Relaxed structures: P6/mmm SrPd5(0001) on P-6m2 InSe(0001)

4 cells of SrPd5(0001) on 7 of InSe(0001), with [2-1-10] along [5-4-10]; the film is strained by −1.1% and −1.1% in the plane and +1.1% along its normal. The learned potential PET-MAD placed the film on the substrate, for up to three pairs of terminations. DFT then relaxed up to 6 Å on each side of the interface, with the rest of the substrate held and the rest of the film rigid, and the same atoms of each slab alone.

The interface (56 In, 60 Pd, 56 Se and 12 Sr atoms), relaxed in r2SCAN+rVV10:
184
Lattice="-2.013 10.4598 0 -8.0519 -6.9732 0 0 0 57.6" pbc="T T F"
Se -8.047 -6.966 6.781
Se -6.034 -3.48 6.781
Se -8.047 0.007 6.781
Se -4.021 0.007 6.781
Se -6.034 3.493 6.781
Se -2.008 3.493 6.781
Se -4.021 6.98 6.781
In -8.047 -4.643 8.052
In -6.034 -1.156 8.052
In -2.008 -1.156 8.052
In -8.047 2.331 8.052
In -4.021 2.331 8.052
In -6.034 5.817 8.052
In -2.008 5.817 8.052
In -8.052 -4.649 10.842
In -6.039 -1.162 10.842
In -2.013 -1.162 10.842
In -8.052 2.324 10.842
In -4.026 2.324 10.842
In -6.039 5.811 10.842
In -2.013 5.811 10.842
Se -6.039 -3.487 12.11
Se -8.052 0 12.11
Se -4.026 0 12.11
Se 0 0 12.11
Se -6.039 3.487 12.11
Se -2.013 3.487 12.11
Se -4.026 6.973 12.11
Se -8.052 -2.324 15.231
Se -4.026 -2.324 15.231
Se -6.039 1.162 15.231
Se -2.013 1.162 15.231
Se -8.052 4.649 15.231
Se -4.026 4.649 15.231
Se -2.013 8.135 15.231
In -6.039 -3.487 16.499
In -8.052 0 16.499
In -4.026 0 16.499
In 0 0 16.499
In -6.039 3.487 16.499
In -2.013 3.487 16.499
In -4.026 6.973 16.499
In -6.039 -3.487 19.287
In -8.052 0 19.287
In -4.026 0 19.287
In 0 0 19.287
In -6.039 3.487 19.287
In -2.013 3.487 19.287
In -4.026 6.973 19.287
Se -8.052 -2.324 20.555
Se -4.026 -2.324 20.555
Se -6.039 1.162 20.555
Se -2.013 1.162 20.555
Se -8.052 4.649 20.555
Se -4.026 4.649 20.555
Se -2.013 8.135 20.555
Se -6.039 -3.487 23.677
Se -8.052 0 23.677
Se -4.026 0 23.677
Se 0 0 23.677
Se -6.039 3.487 23.677
Se -2.013 3.487 23.677
Se -4.026 6.973 23.677
In -8.052 -4.649 24.944
In -6.039 -1.162 24.944
In -2.013 -1.162 24.944
In -8.052 2.324 24.944
In -4.026 2.324 24.944
In -6.039 5.811 24.944
In -2.013 5.811 24.944
In -8.052 -4.649 27.733
In -6.039 -1.162 27.733
In -2.013 -1.162 27.733
In -8.052 2.324 27.733
In -4.026 2.324 27.733
In -6.039 5.811 27.733
In -2.013 5.811 27.733
Se -6.039 -3.487 29
Se -8.052 0 29
Se -4.026 0 29
Se 0 0 29
Se -6.039 3.487 29
Se -2.013 3.487 29
Se -4.026 6.973 29
Se -8.052 -2.324 32.122
Se -4.026 -2.324 32.122
Se -6.039 1.162 32.122
Se -2.013 1.162 32.122
Se -8.052 4.649 32.122
Se -4.026 4.649 32.122
Se -2.013 8.135 32.122
In -6.037 -3.491 33.37
In -8.05 0.003 33.397
In -4.029 0.005 33.387
In -6.04 3.481 33.403
In -2.018 3.487 33.352
In -4.02 6.977 33.37
In -2.012 10.458 33.405
In -5.967 -3.436 36.149
In -1.927 3.474 36.123
In -4.069 0.056 36.212
In -8.122 0.217 36.215
In -6.002 3.421 36.229
In -4.046 6.864 36.176
In -2.062 10.291 36.226
Se -8.01 -2.22 37.333
Se -8.066 4.662 37.416
Se -1.96 1.201 37.527
Se -3.967 -2.289 37.559
Se -3.933 4.515 37.562
Se -6.073 1.162 37.751
Se -2.199 7.981 37.767
Pd -6.968 -0.109 39.737
Pd -5.955 2.771 39.718
Pd -3.01 3.471 39.692
Pd -1.954 6.337 39.714
Pd -3.925 8.606 39.693
Pd -4.955 -2.396 39.773
Pd -0.964 1.054 39.751
Pd -7.977 5.114 39.771
Sr -7.996 -3.033 40.306
Sr -3.939 0.488 40.272
Sr -8.947 2.265 40.337
Sr -4.993 5.757 40.305
Pd -7.485 -5.612 42.041
Pd -5.47 -3.87 42.033
Pd -3.445 -2.114 42.038
Pd -5.974 -1.264 42.038
Pd -8.479 -0.39 42.018
Pd -1.442 -0.377 42.031
Pd -6.455 1.354 42.027
Pd -1.959 2.246 42.012
Pd -4.462 3.12 42.027
Pd -6.964 3.979 42.047
Pd -2.452 4.864 42.002
Pd -2.934 7.48 42.025
Pd -4.958 -2.418 44.242
Pd -6.985 -0.068 44.239
Pd -0.958 1.067 44.237
Pd -5.969 2.788 44.241
Pd -2.941 3.417 44.233
Pd -7.982 5.151 44.243
Pd -1.956 6.29 44.233
Pd -3.949 8.622 44.241
Sr -7.98 -2.991 44.351
Sr -3.956 0.491 44.351
Sr -8.993 2.239 44.362
Sr -4.967 5.715 44.356
Pd -7.479 -5.61 46.455
Pd -5.465 -3.865 46.456
Pd -3.453 -2.123 46.455
Pd -5.971 -1.252 46.454
Pd -8.485 -0.38 46.455
Pd -1.439 -0.379 46.456
Pd -6.471 1.365 46.456
Pd -1.945 2.235 46.454
Pd -4.459 3.107 46.455
Pd -6.978 3.978 46.454
Pd -2.446 4.851 46.456
Pd -2.952 7.465 46.454
Pd -4.959 -2.407 48.642
Pd -6.972 -0.084 48.64
Pd -0.933 1.079 48.642
Pd -5.966 2.823 48.642
Pd -2.946 3.403 48.64
Pd -7.978 5.146 48.64
Pd -1.94 6.309 48.642
Pd -3.952 8.633 48.64
Sr -7.979 -2.989 48.72
Sr -3.953 0.498 48.72
Sr -8.985 2.241 48.72
Sr -4.959 5.728 48.72
Pd -7.48 -5.604 50.86
Pd -5.466 -3.861 50.859
Pd -3.454 -2.117 50.86
Pd -5.974 -1.247 50.857
Pd -8.487 -0.374 50.86
Pd -1.44 -0.374 50.859
Pd -6.472 1.369 50.859
Pd -1.948 2.239 50.857
Pd -4.461 3.113 50.86
Pd -6.98 3.983 50.857
Pd -2.446 4.856 50.859
Pd -2.954 7.469 50.857

The strained slab of P6/mmm SrPd5(0001) alone (60 Pd and 12 Sr atoms), relaxed in r2SCAN+rVV10:
72
Lattice="-2.013 10.4598 0 -8.0519 -6.9732 0 0 0 25.6" pbc="T T F"
Pd -4.96 -2.398 7.264
Pd -6.974 -0.081 7.264
Pd -0.934 1.088 7.264
Pd -5.966 2.832 7.264
Pd -2.948 3.406 7.264
Pd -7.981 5.149 7.264
Pd -1.94 6.318 7.264
Pd -3.955 8.636 7.264
Sr -7.98 -2.983 7.571
Sr -3.954 0.504 7.571
Sr -8.986 2.247 7.571
Sr -4.961 5.734 7.571
Pd -7.477 -5.599 9.513
Pd -5.464 -3.855 9.514
Pd -3.451 -2.112 9.513
Pd -5.967 -1.24 9.514
Pd -8.484 -0.369 9.513
Pd -1.438 -0.369 9.514
Pd -6.471 1.374 9.514
Pd -1.941 2.246 9.514
Pd -4.458 3.118 9.513
Pd -6.974 3.99 9.514
Pd -2.445 4.861 9.514
Pd -2.948 7.476 9.514
Pd -4.963 -2.408 11.713
Pd -6.973 -0.074 11.713
Pd -0.937 1.079 11.713
Pd -5.969 2.822 11.713
Pd -2.947 3.413 11.713
Pd -7.98 5.156 11.713
Pd -1.943 6.309 11.713
Pd -3.954 8.643 11.713
Sr -7.981 -2.985 11.774
Sr -3.955 0.502 11.774
Sr -8.987 2.245 11.774
Sr -4.961 5.732 11.774
Pd -7.477 -5.602 13.912
Pd -5.463 -3.857 13.913
Pd -3.451 -2.115 13.912
Pd -5.969 -1.243 13.911
Pd -8.483 -0.372 13.912
Pd -1.437 -0.37 13.913
Pd -6.47 1.373 13.913
Pd -1.944 2.243 13.911
Pd -4.457 3.115 13.912
Pd -6.976 3.986 13.911
Pd -2.444 4.859 13.913
Pd -2.95 7.473 13.911
Pd -4.957 -2.399 16.099
Pd -6.97 -0.075 16.097
Pd -0.932 1.088 16.099
Pd -5.964 2.831 16.099
Pd -2.944 3.411 16.097
Pd -7.976 5.154 16.097
Pd -1.938 6.317 16.099
Pd -3.95 8.641 16.097
Sr -7.977 -2.98 16.177
Sr -3.951 0.506 16.177
Sr -8.984 2.25 16.177
Sr -4.958 5.736 16.177
Pd -7.479 -5.595 18.317
Pd -5.464 -3.852 18.316
Pd -3.453 -2.109 18.317
Pd -5.972 -1.239 18.314
Pd -8.485 -0.365 18.317
Pd -1.438 -0.366 18.316
Pd -6.471 1.377 18.316
Pd -1.946 2.248 18.314
Pd -4.459 3.121 18.317
Pd -6.979 3.991 18.314
Pd -2.445 4.864 18.316
Pd -2.953 7.477 18.314

The interface (56 In, 60 Pd, 56 Se and 12 Sr atoms), relaxed in r2SCAN+rVV10:
184
Lattice="-2.013 10.4598 0 -8.0519 -6.9732 0 0 0 57.6" pbc="T T F"
Se -8.047 -6.966 6.841
Se -6.034 -3.48 6.841
Se -8.047 0.007 6.841
Se -4.021 0.007 6.841
Se -6.034 3.493 6.841
Se -2.008 3.493 6.841
Se -4.021 6.98 6.841
In -8.047 -4.643 8.113
In -6.034 -1.156 8.113
In -2.008 -1.156 8.113
In -8.047 2.331 8.113
In -4.021 2.331 8.113
In -6.034 5.817 8.113
In -2.008 5.817 8.113
In -8.052 -4.649 10.902
In -6.039 -1.162 10.902
In -2.013 -1.162 10.902
In -8.052 2.324 10.902
In -4.026 2.324 10.902
In -6.039 5.811 10.902
In -2.013 5.811 10.902
Se -6.039 -3.487 12.17
Se -8.052 0 12.17
Se -4.026 0 12.17
Se 0 0 12.17
Se -6.039 3.487 12.17
Se -2.013 3.487 12.17
Se -4.026 6.973 12.17
Se -8.052 -2.324 15.292
Se -4.026 -2.324 15.292
Se -6.039 1.162 15.292
Se -2.013 1.162 15.292
Se -8.052 4.649 15.292
Se -4.026 4.649 15.292
Se -2.013 8.135 15.292
In -6.039 -3.487 16.56
In -8.052 0 16.56
In -4.026 0 16.56
In 0 0 16.56
In -6.039 3.487 16.56
In -2.013 3.487 16.56
In -4.026 6.973 16.56
In -6.039 -3.487 19.347
In -8.052 0 19.347
In -4.026 0 19.347
In 0 0 19.347
In -6.039 3.487 19.347
In -2.013 3.487 19.347
In -4.026 6.973 19.347
Se -8.052 -2.324 20.615
Se -4.026 -2.324 20.615
Se -6.039 1.162 20.615
Se -2.013 1.162 20.615
Se -8.052 4.649 20.615
Se -4.026 4.649 20.615
Se -2.013 8.135 20.615
Se -6.039 -3.487 23.737
Se -8.052 0 23.737
Se -4.026 0 23.737
Se 0 0 23.737
Se -6.039 3.487 23.737
Se -2.013 3.487 23.737
Se -4.026 6.973 23.737
In -8.052 -4.649 25.005
In -6.039 -1.162 25.005
In -2.013 -1.162 25.005
In -8.052 2.324 25.005
In -4.026 2.324 25.005
In -6.039 5.811 25.005
In -2.013 5.811 25.005
In -8.052 -4.649 27.793
In -6.039 -1.162 27.793
In -2.013 -1.162 27.793
In -8.052 2.324 27.793
In -4.026 2.324 27.793
In -6.039 5.811 27.793
In -2.013 5.811 27.793
Se -6.039 -3.487 29.06
Se -8.052 0 29.06
Se -4.026 0 29.06
Se 0 0 29.06
Se -6.039 3.487 29.06
Se -2.013 3.487 29.06
Se -4.026 6.973 29.06
Se -8.052 -2.324 32.182
Se -4.026 -2.324 32.182
Se -6.039 1.162 32.182
Se -2.013 1.162 32.182
Se -8.052 4.649 32.182
Se -4.026 4.649 32.182
Se -2.013 8.135 32.182
In -8.057 -0.003 33.437
In -4.033 -0.006 33.447
In -6.033 3.488 33.443
In -2.008 3.49 33.43
In -2.013 10.448 33.431
In -6.041 -3.479 33.455
In -4.025 6.977 33.459
In -8.225 0.062 36.231
In -1.991 3.508 36.221
In -2.018 10.368 36.219
In -6.013 -3.366 36.27
In -4.062 -0.04 36.251
In -5.971 3.483 36.25
In -3.891 7.027 36.267
Se -8.056 4.668 37.416
Se -6.122 1.131 37.526
Se -2.019 1.149 37.471
Se -3.916 -2.355 37.631
Se -8.098 -2.244 37.614
Se -3.965 4.656 37.599
Se -2.001 8.235 37.793
Pd -7.016 -2.981 39.741
Pd -7.363 -0.324 39.747
Pd -7.857 2.271 39.719
Pd -3.503 3.318 39.722
Pd -1.454 5.032 39.748
Pd -2.3 10.075 39.715
Pd -4.478 -3.635 39.756
Pd -2.481 -1.87 39.759
Pd -2.697 0.801 39.792
Pd -5.316 1.413 39.808
Pd -8.348 4.899 39.797
Pd -3.972 5.962 39.764
Sr -4.903 -1.106 41.917
Sr -0.867 2.389 41.931
Sr -5.914 4.113 41.899
Sr -1.877 7.59 41.906
Pd -5.915 -4.035 41.975
Pd -7.914 -1.696 41.978
Pd -1.862 -0.529 41.987
Pd -6.929 1.196 41.989
Pd -3.873 1.826 41.974
Pd -8.94 3.524 41.987
Pd -2.907 4.687 41.975
Pd -4.912 7.045 41.988
Pd -6.413 -5.474 44.176
Pd -4.401 -3.731 44.176
Pd -6.918 -2.862 44.181
Pd -2.385 -1.979 44.181
Pd -7.42 -0.244 44.184
Pd -0.374 -0.235 44.19
Pd -2.895 0.63 44.169
Pd -5.405 1.505 44.17
Pd -7.923 2.372 44.184
Pd -3.392 3.247 44.188
Pd -1.381 4.991 44.173
Pd -3.89 5.87 44.174
Sr -4.901 -1.114 46.319
Sr -0.875 2.373 46.319
Sr -5.908 4.116 46.319
Sr -1.882 7.603 46.319
Pd -5.906 -4.019 46.381
Pd -7.92 -1.695 46.38
Pd -1.88 -0.533 46.381
Pd -6.912 1.211 46.381
Pd -3.894 1.792 46.38
Pd -8.927 3.535 46.38
Pd -2.886 4.697 46.381
Pd -4.901 7.022 46.38
Pd -6.409 -5.471 48.578
Pd -4.396 -3.729 48.579
Pd -6.913 -2.857 48.578
Pd -2.383 -1.985 48.578
Pd -7.415 -0.242 48.578
Pd -0.37 -0.242 48.579
Pd -2.887 0.63 48.578
Pd -5.403 1.501 48.579
Pd -7.92 2.373 48.578
Pd -3.389 3.245 48.578
Pd -1.377 4.988 48.579
Pd -3.894 5.86 48.578
Sr -4.901 -1.109 50.522
Sr -0.875 2.377 50.522
Sr -5.907 4.12 50.522
Sr -1.881 7.607 50.522
Pd -5.907 -4.015 50.811
Pd -7.92 -1.69 50.81
Pd -1.881 -0.528 50.811
Pd -6.913 1.215 50.811
Pd -3.893 1.797 50.81
Pd -8.926 3.54 50.81
Pd -2.887 4.702 50.811
Pd -4.9 7.027 50.81

The strained slab of P6/mmm SrPd5(0001) alone (60 Pd and 12 Sr atoms), relaxed in r2SCAN+rVV10:
72
Lattice="-2.013 10.4598 0 -8.0519 -6.9732 0 0 0 25.6" pbc="T T F"
Pd -6.421 -5.458 7.309
Pd -4.404 -3.718 7.312
Pd -6.918 -2.842 7.312
Pd -2.395 -1.971 7.309
Pd -7.428 -0.228 7.309
Pd -0.378 -0.231 7.312
Pd -2.893 0.645 7.312
Pd -5.41 1.512 7.312
Pd -7.925 2.388 7.312
Pd -3.401 3.259 7.309
Pd -1.385 4.998 7.312
Pd -3.899 5.875 7.312
Sr -4.908 -1.101 9.354
Sr -0.882 2.386 9.354
Sr -5.915 4.129 9.354
Sr -1.889 7.616 9.354
Pd -5.915 -4.008 9.51
Pd -7.927 -1.681 9.51
Pd -1.889 -0.521 9.51
Pd -6.921 1.222 9.51
Pd -3.901 1.806 9.51
Pd -8.933 3.549 9.51
Pd -2.895 4.709 9.51
Pd -4.907 7.036 9.51
Pd -6.418 -5.46 11.688
Pd -4.405 -3.716 11.684
Pd -6.922 -2.845 11.685
Pd -2.392 -1.973 11.688
Pd -7.425 -0.23 11.688
Pd -0.379 -0.23 11.684
Pd -2.896 0.641 11.685
Pd -5.412 1.514 11.684
Pd -7.928 2.385 11.685
Pd -3.399 3.257 11.688
Pd -1.386 5 11.684
Pd -3.902 5.871 11.685
Sr -4.909 -1.103 13.825
Sr -0.883 2.384 13.825
Sr -5.916 4.127 13.825
Sr -1.89 7.613 13.825
Pd -5.914 -4.008 13.887
Pd -7.929 -1.684 13.886
Pd -1.888 -0.522 13.887
Pd -6.921 1.221 13.887
Pd -3.903 1.802 13.886
Pd -8.935 3.546 13.886
Pd -2.895 4.708 13.887
Pd -4.909 7.032 13.886
Pd -6.417 -5.461 16.084
Pd -4.404 -3.718 16.084
Pd -6.921 -2.846 16.084
Pd -2.391 -1.974 16.084
Pd -7.424 -0.231 16.084
Pd -0.379 -0.231 16.084
Pd -2.896 0.64 16.084
Pd -5.411 1.512 16.084
Pd -7.928 2.384 16.084
Pd -3.398 3.256 16.084
Pd -1.385 4.998 16.084
Pd -3.902 5.87 16.084
Sr -4.909 -1.099 18.027
Sr -0.883 2.388 18.027
Sr -5.915 4.131 18.027
Sr -1.889 7.618 18.027
Pd -5.915 -4.004 18.316
Pd -7.928 -1.679 18.315
Pd -1.889 -0.517 18.316
Pd -6.921 1.226 18.316
Pd -3.902 1.807 18.315
Pd -8.934 3.551 18.315
Pd -2.896 4.713 18.316
Pd -4.908 7.037 18.315
